Relaxed structures: P-6m2 InSe(0001) on P63/mmc MoS2(0001)

4 cells of InSe(0001) on 7 of MoS2(0001), with [11-20] along [5-4-10]; the film is strained by +4.3% and +4.3% in the plane and −3.1% along its normal. The learned potential PET-MAD placed the film on the substrate, for up to three pairs of terminations. DFT then relaxed up to 6 Å on each side of the interface, with the rest of the substrate held and the rest of the film rigid, and the same atoms of each slab alone.

The interface (32 In, 28 Mo, 56 S and 32 Se atoms), relaxed in r2SCAN+rVV10:
148
Lattice="-1.5874 8.2483 0 -6.3495 -5.4989 0 0 0 69.12" pbc="T T F"
S -6.351 -1.832 7.245
S -3.176 -1.832 7.245
S -4.763 0.918 7.245
S -1.589 0.918 7.245
S -6.351 3.667 7.245
S -3.176 3.667 7.245
S -1.589 6.417 7.245
Mo -6.352 -3.666 8.8
Mo -4.764 -0.916 8.8
Mo -1.59 -0.916 8.8
Mo -6.352 1.833 8.8
Mo -3.177 1.833 8.8
Mo -4.764 4.583 8.8
Mo -1.59 4.583 8.8
S -6.352 -1.831 10.356
S -3.177 -1.831 10.356
S -4.764 0.918 10.356
S -1.589 0.918 10.356
S -6.352 3.668 10.356
S -3.177 3.668 10.356
S -1.589 6.417 10.356
S -6.349 -3.666 13.406
S -4.762 -0.916 13.406
S -1.587 -0.916 13.406
S -6.349 1.833 13.406
S -3.175 1.833 13.406
S -4.762 4.582 13.406
S -1.587 4.582 13.406
Mo -6.349 -1.833 14.961
Mo -3.175 -1.833 14.961
Mo -4.762 0.916 14.961
Mo -1.587 0.916 14.961
Mo -6.349 3.666 14.961
Mo -3.175 3.666 14.961
Mo -1.587 6.415 14.961
S -6.349 -3.666 16.517
S -4.762 -0.916 16.517
S -1.587 -0.916 16.517
S -6.349 1.833 16.517
S -3.175 1.833 16.517
S -4.762 4.582 16.517
S -1.587 4.582 16.517
S -6.349 -1.833 19.607
S -3.175 -1.833 19.607
S -4.762 0.916 19.607
S -1.587 0.916 19.607
S -6.349 3.666 19.607
S -3.175 3.666 19.607
S -1.587 6.415 19.607
Mo -6.349 -3.666 21.163
Mo -4.762 -0.916 21.163
Mo -1.587 -0.916 21.163
Mo -6.349 1.833 21.163
Mo -3.175 1.833 21.163
Mo -4.762 4.582 21.163
Mo -1.587 4.582 21.163
S -6.349 -1.833 22.718
S -3.175 -1.833 22.718
S -4.762 0.916 22.718
S -1.587 0.916 22.718
S -6.349 3.666 22.718
S -3.175 3.666 22.718
S -1.587 6.415 22.718
S -4.755 -0.915 25.75
S -6.34 -3.672 25.758
S -1.575 -0.912 25.762
S -6.346 1.833 25.76
S -3.164 1.834 25.762
S -4.752 4.58 25.759
S -1.585 4.584 25.76
Mo -6.343 -1.838 27.305
Mo -3.166 -1.831 27.308
Mo -4.758 0.917 27.31
Mo -1.579 0.917 27.321
Mo -6.338 3.663 27.318
Mo -3.167 3.664 27.32
Mo -1.582 6.414 27.322
S -4.76 -0.919 28.846
S -6.33 -3.665 28.871
S -1.585 -0.911 28.879
S -6.343 1.829 28.878
S -3.174 1.83 28.879
S -4.751 4.596 28.873
S -1.572 4.575 28.874
Se -4.501 -0.84 32.218
Se -1.353 1.911 32.178
Se -5.312 3.278 32.177
Se -2.132 6.029 32.172
In -6.899 -1.3 33.343
In -7.697 2.825 33.333
In -4.504 5.561 33.347
In -3.722 1.46 33.357
In -6.897 -1.302 36.144
In -7.691 2.822 36.139
In -4.514 5.571 36.147
In -3.721 1.448 36.152
Se -4.516 -0.843 37.313
Se -1.341 1.907 37.313
Se -5.31 3.281 37.313
Se -2.135 6.031 37.313
Se -6.894 -1.297 40.364
Se -3.719 1.453 40.364
Se -7.687 2.827 40.364
Se -4.513 5.577 40.364
In -5.306 -3.13 41.535
In -2.131 -0.38 41.535
In -6.1 0.994 41.535
In -2.925 3.744 41.535
In -5.307 -3.134 44.328
In -2.132 -0.384 44.328
In -6.1 0.99 44.328
In -2.925 3.74 44.328
Se -6.894 -1.301 45.498
Se -3.72 1.449 45.498
Se -7.688 2.824 45.498
Se -4.513 5.573 45.498
Se -4.515 -0.839 48.547
Se -1.34 1.911 48.547
Se -5.308 3.285 48.547
Se -2.134 6.035 48.547
In -6.896 -1.297 49.718
In -3.721 1.452 49.718
In -7.689 2.827 49.718
In -4.515 5.577 49.718
In -6.896 -1.301 52.511
In -3.722 1.448 52.511
In -7.69 2.823 52.511
In -4.515 5.573 52.511
Se -4.516 -0.843 53.681
Se -1.341 1.907 53.681
Se -5.31 3.281 53.681
Se -2.135 6.031 53.681
Se -6.894 -1.297 56.732
Se -3.719 1.453 56.732
Se -7.687 2.827 56.732
Se -4.513 5.577 56.732
In -5.306 -3.13 57.903
In -2.131 -0.38 57.903
In -6.1 0.994 57.903
In -2.925 3.744 57.903
In -5.304 -3.128 60.703
In -2.129 -0.379 60.703
In -6.098 0.996 60.703
In -2.923 3.745 60.703
Se -6.891 -1.295 61.875
Se -3.717 1.454 61.875
Se -7.685 2.829 61.875
Se -4.511 5.578 61.875

The strained slab of P-6m2 InSe(0001) alone (32 In and 32 Se atoms), relaxed in r2SCAN+rVV10:
64
Lattice="-1.5874 8.2483 0 -6.3495 -5.4989 0 0 0 43.2" pbc="T T F"
Se -5.308 3.283 6.748
Se -4.514 -0.844 6.75
Se -1.339 1.907 6.75
Se -2.134 6.032 6.75
In -6.896 -1.3 7.922
In -3.721 1.45 7.92
In -7.688 2.825 7.921
In -4.515 5.571 7.922
In -6.897 -1.302 10.725
In -3.721 1.448 10.723
In -7.691 2.823 10.725
In -4.516 5.572 10.723
Se -4.516 -0.843 11.89
Se -1.341 1.907 11.89
Se -5.31 3.281 11.89
Se -2.135 6.031 11.89
Se -6.894 -1.297 14.94
Se -3.719 1.453 14.94
Se -7.687 2.827 14.94
Se -4.513 5.577 14.94
In -5.306 -3.13 16.111
In -2.131 -0.38 16.111
In -6.1 0.994 16.111
In -2.925 3.744 16.111
In -5.307 -3.134 18.905
In -2.132 -0.384 18.905
In -6.1 0.99 18.905
In -2.925 3.74 18.905
Se -6.894 -1.301 20.075
Se -3.72 1.449 20.075
Se -7.688 2.824 20.075
Se -4.513 5.573 20.075
Se -4.515 -0.839 23.124
Se -1.34 1.911 23.124
Se -5.308 3.285 23.124
Se -2.134 6.035 23.124
In -6.896 -1.297 24.295
In -3.721 1.452 24.295
In -7.689 2.827 24.295
In -4.515 5.577 24.295
In -6.896 -1.301 27.088
In -3.722 1.448 27.088
In -7.69 2.823 27.088
In -4.515 5.573 27.088
Se -4.516 -0.843 28.258
Se -1.341 1.907 28.258
Se -5.31 3.281 28.258
Se -2.135 6.031 28.258
Se -6.894 -1.297 31.309
Se -3.719 1.453 31.309
Se -7.687 2.827 31.309
Se -4.513 5.577 31.309
In -5.306 -3.13 32.479
In -2.131 -0.38 32.479
In -6.1 0.994 32.479
In -2.925 3.744 32.479
In -5.304 -3.128 35.28
In -2.129 -0.379 35.28
In -6.098 0.996 35.28
In -2.923 3.745 35.28
Se -6.891 -1.295 36.452
Se -3.717 1.454 36.452
Se -7.685 2.829 36.452
Se -4.511 5.578 36.452
